Relaxed structures from a DFT study of trisilylamine adsorbed on hydroxylated anatase TiO2(001), with 4.7 terminal OH per nm²

They can include metastable forms and reference structures, such as a clean host or a free molecule. Learned potentials proposed many of the starting structures, and made any amorphous part.

A slab (H21NO78Si3Ti36), relaxed in r2SCAN+rVV10 with the first 63 atoms held:
139
Lattice="11.3252 0 0 0 11.3252 0 0 0 33" pbc="T T F"
H 8.209 0.358 5
H 1.219 0.565 5.51
H 5.074 3.08 5.616
O 7.602 0.597 5.709
H 11.316 2.146 5.725
O 0.296 0.587 5.818
O 3.492 0.589 5.821
H 3.692 1.567 5.768
H 7.426 2.144 5.76
O 11.254 3.138 5.788
O 4.137 3.077 5.883
O 7.269 3.125 5.881
O 0.017 5.879 6.621
O 3.733 5.895 6.627
O 7.56 5.909 6.598
O 11.28 9.149 6.622
O 3.805 9.166 6.598
O 7.571 9.197 6.658
Ti 11.31 4.165 7.205
Ti 3.755 10.856 7.22
Ti 7.536 10.867 7.233
Ti 3.772 4.221 7.28
Ti 7.527 4.213 7.252
Ti 11.322 10.812 7.269
Ti -0.001 7.499 7.414
Ti 3.772 7.538 7.405
Ti 7.549 7.511 7.417
O 9.453 11.131 7.65
O 5.666 11.151 7.643
O 1.909 3.917 7.657
O 9.411 4.004 7.693
O 5.644 4.198 7.778
O 5.663 7.532 7.775
O 9.434 7.519 7.785
O 1.884 7.566 7.78
O 1.871 10.9 7.752
O 3.765 3.738 9.233
O 7.541 3.722 9.218
O 11.323 3.737 9.187
O 7.551 11.246 9.197
O 11.315 11.25 9.237
O 3.781 11.277 9.204
O 3.774 7.502 9.328
O 7.546 7.479 9.333
O 11.324 7.494 9.337
Ti 1.874 3.714 9.639
Ti 9.431 3.734 9.633
Ti 5.655 11.305 9.639
Ti 9.438 11.298 9.65
Ti 5.659 3.75 9.663
Ti 1.887 7.501 9.727
Ti 5.658 7.518 9.728
Ti 9.437 7.51 9.728
Ti 1.89 11.271 9.658
O 1.877 1.839 10.058
O 5.665 1.846 10.059
O 9.434 1.844 10.06
O 1.883 5.615 10.093
O 5.657 5.631 10.125
O 9.435 5.617 10.103
O 1.894 9.389 10.119
O 5.66 9.404 10.093
O 9.427 9.398 10.096
O 5.652 11.301 11.631
O 9.442 11.279 11.615
O 1.829 3.716 11.652
O 5.721 3.728 11.674
O 9.43 3.72 11.678
O 1.915 7.511 11.695
O 5.636 7.525 11.702
O 9.429 7.515 11.696
O 1.896 11.294 11.651
Ti 5.617 9.421 12.048
Ti 9.434 9.402 12.038
Ti 9.442 1.839 12.064
Ti 1.839 1.851 12.068
Ti 5.714 1.864 12.059
Ti 1.901 5.594 12.098
Ti 5.651 5.612 12.136
Ti 9.426 5.584 12.117
Ti 1.931 9.405 12.055
O 3.782 1.887 12.45
O 0.015 9.417 12.445
O 7.533 9.413 12.44
O 7.559 1.79 12.479
O 11.317 1.816 12.503
O 3.769 5.533 12.484
O 11.306 5.663 12.514
O 3.773 9.443 12.466
O 7.557 5.653 12.565
O 9.426 1.533 13.984
O 1.87 5.771 14.023
O 1.914 9.45 14.042
O 9.436 9.445 13.99
O 5.636 9.457 14.029
O 1.876 1.755 14.052
O 5.703 1.767 14.06
O 5.643 5.744 14.084
O 9.458 5.704 14.121
Ti 3.773 1.843 14.342
Ti 0.003 9.428 14.338
Ti 7.54 9.4 14.337
Ti 7.562 1.416 14.473
Ti 11.302 1.448 14.506
Ti 3.741 5.795 14.548
Ti 11.306 6.041 14.483
Ti 3.772 9.342 14.474
Ti 7.532 6.017 14.557
O 3.8 3.676 14.829
O 3.791 7.588 14.794
O 3.789 -0.001 14.965
O 11.322 7.736 15.046
O 7.558 7.743 15.079
O 0.012 11.085 15.112
O 7.532 11.078 15.098
H 3.774 3.773 15.797
O 7.87 2.503 15.928
O 11.085 2.498 15.918
H 11.255 3.483 16.013
O 0.27 5.01 15.999
O 7.484 5.067 16.04
H 7.527 4.079 16.103
H 8.799 2.502 16.218
H 3.811 1.786 16.275
H 1.188 5.07 16.32
O 3.393 5.474 16.377
Si 3.801 0.172 16.64
N 3.764 9.585 16.718
H 6.409 9.504 16.871
H 1.105 9.6 16.855
H 3.464 6.237 16.96
H 5.22 7.433 17.321
H 2.542 0.385 17.399
H 5.073 0.352 17.386
H 2.222 7.556 17.496
Si 5.206 8.905 17.483
Si 2.293 9.038 17.525
H 5.188 9.231 18.931
H 2.308 9.471 18.942

A slab (H21NO78Si3Ti36), relaxed in r2SCAN+rVV10 with the first 63 atoms held:
139
Lattice="11.3252 0 0 0 11.3252 0 0 0 33" pbc="T T F"
H 8.209 0.358 5
H 1.219 0.565 5.51
H 5.074 3.08 5.616
O 7.602 0.597 5.709
H 11.316 2.146 5.725
O 0.296 0.587 5.818
O 3.492 0.589 5.821
H 3.692 1.567 5.768
H 7.426 2.144 5.76
O 11.254 3.138 5.788
O 4.137 3.077 5.883
O 7.269 3.125 5.881
O 0.017 5.879 6.621
O 3.733 5.895 6.627
O 7.56 5.909 6.598
O 11.28 9.149 6.622
O 3.805 9.166 6.598
O 7.571 9.197 6.658
Ti 11.31 4.165 7.205
Ti 3.755 10.856 7.22
Ti 7.536 10.867 7.233
Ti 3.772 4.221 7.28
Ti 7.527 4.213 7.252
Ti 11.322 10.812 7.269
Ti -0.001 7.499 7.414
Ti 3.772 7.538 7.405
Ti 7.549 7.511 7.417
O 9.453 11.131 7.65
O 5.666 11.151 7.643
O 1.909 3.917 7.657
O 9.411 4.004 7.693
O 5.644 4.198 7.778
O 5.663 7.532 7.775
O 9.434 7.519 7.785
O 1.884 7.566 7.78
O 1.871 10.9 7.752
O 3.765 3.738 9.233
O 7.541 3.722 9.218
O 11.323 3.737 9.187
O 7.551 11.246 9.197
O 11.315 11.25 9.237
O 3.781 11.277 9.204
O 3.774 7.502 9.328
O 7.546 7.479 9.333
O 11.324 7.494 9.337
Ti 1.874 3.714 9.639
Ti 9.431 3.734 9.633
Ti 5.655 11.305 9.639
Ti 9.438 11.298 9.65
Ti 5.659 3.75 9.663
Ti 1.887 7.501 9.727
Ti 5.658 7.518 9.728
Ti 9.437 7.51 9.728
Ti 1.89 11.271 9.658
O 1.877 1.839 10.058
O 5.665 1.846 10.059
O 9.434 1.844 10.06
O 1.883 5.615 10.093
O 5.657 5.631 10.125
O 9.435 5.617 10.103
O 1.894 9.389 10.119
O 5.66 9.404 10.093
O 9.427 9.398 10.096
O 5.647 11.286 11.607
O 9.441 11.294 11.639
O 1.875 3.722 11.67
O 5.665 3.722 11.693
O 9.425 3.724 11.678
O 1.883 7.511 11.672
O 5.657 7.517 11.699
O 9.428 7.508 11.687
O 1.878 11.294 11.656
Ti 1.882 9.413 12.04
Ti 5.652 9.409 12.031
Ti 9.43 9.414 12.031
Ti 5.652 1.829 12.081
Ti 1.887 1.861 12.104
Ti 9.429 1.866 12.095
Ti 1.881 5.61 12.095
Ti 5.665 5.588 12.125
Ti 9.429 5.601 12.125
O 3.767 9.412 12.435
O 7.543 9.407 12.424
O 11.318 9.379 12.435
O 3.763 1.837 12.53
O 7.552 1.81 12.505
O 11.315 1.818 12.543
O 3.776 5.618 12.528
O 11.32 5.59 12.536
O 7.538 5.618 12.575
O 5.668 1.452 13.979
O 1.893 6.013 13.993
O 1.877 9.428 13.989
O 9.433 9.42 13.982
O 5.655 9.473 13.98
O 1.883 1.727 14.089
O 9.412 1.718 14.09
O 5.63 5.781 14.116
O 9.449 5.868 14.065
Ti 7.54 9.4 14.343
Ti 11.316 9.4 14.349
Ti 3.766 9.434 14.357
Ti 3.788 1.425 14.517
Ti 7.543 1.392 14.476
Ti 0.004 1.451 14.508
Ti 0.007 6.075 14.502
Ti 3.77 6.096 14.483
Ti 7.553 6.052 14.559
O 3.802 7.777 15.112
O 7.517 7.772 15.124
O 11.314 7.777 15.133
O 7.588 11.054 15.126
O 11.303 11.11 15.073
O 3.733 11.067 15.158
O 4.071 2.494 15.906
O 7.194 2.501 15.905
O 0.22 5.018 15.906
O 3.423 4.975 15.909
O 11.292 2.482 16.046
H 3.858 3.471 15.977
H 0.079 4.036 16.037
H 7.546 4.055 16.05
O 7.617 5.046 15.995
H 6.253 2.502 16.164
H 2.489 4.978 16.184
H 10.846 2.111 16.818
H 1.791 9.517 16.794
H 9.559 0.532 17.248
H 9.396 7.331 17.195
H 1.033 0.252 17.842
H 8.13 9.986 17.841
N 10.701 9.553 17.878
Si 1.025 10.095 17.927
H 0.374 7.149 18.008
Si 10.4 7.849 18.147
Si 9.408 10.677 18.138
H 1.698 9.682 19.185
H 9.888 7.64 19.528
H 9.371 11.181 19.536

A slab (H21NO78Si3Ti36), relaxed in r2SCAN+rVV10 with the first 63 atoms held:
139
Lattice="11.3252 0 0 0 11.3252 0 0 0 33" pbc="T T F"
H 8.209 0.358 5
H 1.219 0.565 5.51
H 5.074 3.08 5.616
O 7.602 0.597 5.709
H 11.316 2.146 5.725
O 0.296 0.587 5.818
O 3.492 0.589 5.821
H 3.692 1.567 5.768
H 7.426 2.144 5.76
O 11.254 3.138 5.788
O 4.137 3.077 5.883
O 7.269 3.125 5.881
O 0.017 5.879 6.621
O 3.733 5.895 6.627
O 7.56 5.909 6.598
O 11.28 9.149 6.622
O 3.805 9.166 6.598
O 7.571 9.197 6.658
Ti 11.31 4.165 7.205
Ti 3.755 10.856 7.22
Ti 7.536 10.867 7.233
Ti 3.772 4.221 7.28
Ti 7.527 4.213 7.252
Ti 11.322 10.812 7.269
Ti -0.001 7.499 7.414
Ti 3.772 7.538 7.405
Ti 7.549 7.511 7.417
O 9.453 11.131 7.65
O 5.666 11.151 7.643
O 1.909 3.917 7.657
O 9.411 4.004 7.693
O 5.644 4.198 7.778
O 5.663 7.532 7.775
O 9.434 7.519 7.785
O 1.884 7.566 7.78
O 1.871 10.9 7.752
O 3.765 3.738 9.233
O 7.541 3.722 9.218
O 11.323 3.737 9.187
O 7.551 11.246 9.197
O 11.315 11.25 9.237
O 3.781 11.277 9.204
O 3.774 7.502 9.328
O 7.546 7.479 9.333
O 11.324 7.494 9.337
Ti 1.874 3.714 9.639
Ti 9.431 3.734 9.633
Ti 5.655 11.305 9.639
Ti 9.438 11.298 9.65
Ti 5.659 3.75 9.663
Ti 1.887 7.501 9.727
Ti 5.658 7.518 9.728
Ti 9.437 7.51 9.728
Ti 1.89 11.271 9.658
O 1.877 1.839 10.058
O 5.665 1.846 10.059
O 9.434 1.844 10.06
O 1.883 5.615 10.093
O 5.657 5.631 10.125
O 9.435 5.617 10.103
O 1.894 9.389 10.119
O 5.66 9.404 10.093
O 9.427 9.398 10.096
O 5.645 11.286 11.607
O 9.446 11.294 11.637
O 1.875 3.722 11.671
O 5.668 3.723 11.693
O 9.424 3.724 11.677
O 1.885 7.511 11.672
O 5.658 7.517 11.699
O 9.431 7.508 11.688
O 1.88 11.292 11.658
Ti 1.884 9.413 12.041
Ti 5.659 9.409 12.031
Ti 9.431 9.414 12.029
Ti 5.654 1.83 12.082
Ti 1.886 1.861 12.106
Ti 9.43 1.865 12.095
Ti 1.882 5.611 12.096
Ti 5.668 5.589 12.125
Ti 9.429 5.6 12.124
O 3.768 9.409 12.438
O 7.546 9.41 12.423
O 11.323 9.377 12.437
O 3.764 1.842 12.53
O 7.552 1.807 12.505
O 11.315 1.821 12.546
O 3.777 5.616 12.53
O 11.322 5.59 12.537
O 7.539 5.622 12.573
O 5.669 1.457 13.98
O 1.893 6.023 13.994
O 1.878 9.419 14.003
O 9.434 9.432 13.972
O 5.662 9.47 13.98
O 1.883 1.716 14.087
O 9.411 1.717 14.087
O 5.632 5.783 14.115
O 9.45 5.852 14.066
Ti 7.548 9.405 14.347
Ti 11.319 9.397 14.35
Ti 3.775 9.429 14.354
Ti -0.001 1.449 14.513
Ti 3.787 1.425 14.514
Ti 7.543 1.393 14.479
Ti 0.006 6.07 14.502
Ti 3.772 6.096 14.483
Ti 7.555 6.054 14.561
O 3.813 7.775 15.115
O 7.532 7.774 15.123
O 11.289 7.773 15.131
O 3.739 11.064 15.148
O 7.587 11.058 15.137
O 11.3 11.109 15.077
O 4.062 2.485 15.913
O 7.2 2.506 15.905
O 0.229 5.01 15.903
O 3.425 4.971 15.906
H 3.853 3.463 15.981
O 7.614 5.055 16.001
O 11.284 2.47 16.055
H 0.072 4.035 16.05
H 7.551 4.064 16.057
H 6.263 2.502 16.174
H 2.49 4.982 16.178
H 9.481 9.555 16.809
H 11.039 2.043 16.885
H 1.86 7.302 17.194
H 1.766 0.494 17.26
H 10.301 0.272 17.835
H 3.16 9.884 17.787
N 0.583 9.533 17.873
Si 10.277 10.111 17.93
H 10.87 7.141 17.982
Si 0.849 7.826 18.139
Si 1.917 10.623 18.12
H 9.601 9.746 19.2
H 1.354 7.599 19.519
H 1.999 11.077 19.533

A slab (H21NO78Si3Ti36), relaxed in r2SCAN+rVV10 with the first 63 atoms held:
139
Lattice="11.3252 0 0 0 11.3252 0 0 0 33" pbc="T T F"
H 8.209 0.358 5
H 1.219 0.565 5.51
H 5.074 3.08 5.616
O 7.602 0.597 5.709
H 11.316 2.146 5.725
O 0.296 0.587 5.818
O 3.492 0.589 5.821
H 3.692 1.567 5.768
H 7.426 2.144 5.76
O 11.254 3.138 5.788
O 4.137 3.077 5.883
O 7.269 3.125 5.881
O 0.017 5.879 6.621
O 3.733 5.895 6.627
O 7.56 5.909 6.598
O 11.28 9.149 6.622
O 3.805 9.166 6.598
O 7.571 9.197 6.658
Ti 11.31 4.165 7.205
Ti 3.755 10.856 7.22
Ti 7.536 10.867 7.233
Ti 3.772 4.221 7.28
Ti 7.527 4.213 7.252
Ti 11.322 10.812 7.269
Ti -0.001 7.499 7.414
Ti 3.772 7.538 7.405
Ti 7.549 7.511 7.417
O 9.453 11.131 7.65
O 5.666 11.151 7.643
O 1.909 3.917 7.657
O 9.411 4.004 7.693
O 5.644 4.198 7.778
O 5.663 7.532 7.775
O 9.434 7.519 7.785
O 1.884 7.566 7.78
O 1.871 10.9 7.752
O 3.765 3.738 9.233
O 7.541 3.722 9.218
O 11.323 3.737 9.187
O 7.551 11.246 9.197
O 11.315 11.25 9.237
O 3.781 11.277 9.204
O 3.774 7.502 9.328
O 7.546 7.479 9.333
O 11.324 7.494 9.337
Ti 1.874 3.714 9.639
Ti 9.431 3.734 9.633
Ti 5.655 11.305 9.639
Ti 9.438 11.298 9.65
Ti 5.659 3.75 9.663
Ti 1.887 7.501 9.727
Ti 5.658 7.518 9.728
Ti 9.437 7.51 9.728
Ti 1.89 11.271 9.658
O 1.877 1.839 10.058
O 5.665 1.846 10.059
O 9.434 1.844 10.06
O 1.883 5.615 10.093
O 5.657 5.631 10.125
O 9.435 5.617 10.103
O 1.894 9.389 10.119
O 5.66 9.404 10.093
O 9.427 9.398 10.096
O 5.647 11.287 11.608
O 9.441 11.294 11.635
O 1.874 3.722 11.673
O 5.667 3.724 11.693
O 9.426 3.725 11.679
O 1.883 7.511 11.672
O 5.659 7.516 11.698
O 9.433 7.509 11.688
O 1.882 11.292 11.654
Ti 1.884 9.412 12.039
Ti 5.656 9.41 12.03
Ti 9.432 9.414 12.029
Ti 5.654 1.832 12.082
Ti 1.887 1.858 12.107
Ti 9.43 1.864 12.094
Ti 1.878 5.61 12.097
Ti 5.667 5.59 12.126
Ti 9.433 5.601 12.127
O 3.768 9.41 12.434
O 7.546 9.407 12.421
O 11.321 9.388 12.432
O 3.767 1.843 12.531
O 7.55 1.813 12.507
O 11.314 1.823 12.545
O 3.776 5.617 12.533
O 11.321 5.596 12.543
O 7.541 5.62 12.579
O 5.669 1.454 13.984
O 1.892 6.031 13.994
O 1.879 9.425 13.996
O 9.434 9.433 13.978
O 5.66 9.455 13.977
O 1.887 1.671 14.077
O 9.408 1.679 14.081
O 5.631 5.788 14.118
O 9.453 5.87 14.07
Ti 7.544 9.396 14.342
Ti 11.319 9.407 14.349
Ti 3.772 9.422 14.354
Ti 3.787 1.408 14.513
Ti 7.542 1.379 14.478
Ti 11.322 1.428 14.512
Ti 0.008 6.093 14.513
Ti 3.77 6.094 14.484
Ti 7.557 6.052 14.562
O 3.803 7.772 15.123
O 7.533 7.771 15.133
O 7.572 11.044 15.136
O 11.31 11.091 15.127
O 11.303 7.797 15.152
O 3.749 11.05 15.161
O 4.039 2.473 15.915
O 7.218 2.492 15.911
O 0.231 5.025 15.908
O 3.414 4.962 15.901
O 11.287 2.483 15.999
H 3.838 3.453 15.974
H 0.079 4.042 16.015
H 7.564 4.053 16.049
O 7.619 5.044 15.997
H 6.284 2.49 16.186
H 2.476 4.966 16.161
H 11.201 2.045 16.885
H 2.098 0.406 17.325
H 9.179 0.057 17.361
H 11.129 10.041 17.958
Si 10.242 11.158 18.366
N 11.236 1.274 18.518
Si 1.656 1.072 18.568
H 2.239 2.43 18.687
H 10.977 3.891 18.752
H 9.059 2.489 19.291
Si 10.532 2.629 19.385
H 2.061 0.257 19.741
H 9.617 10.833 19.673
H 10.945 2.618 20.81
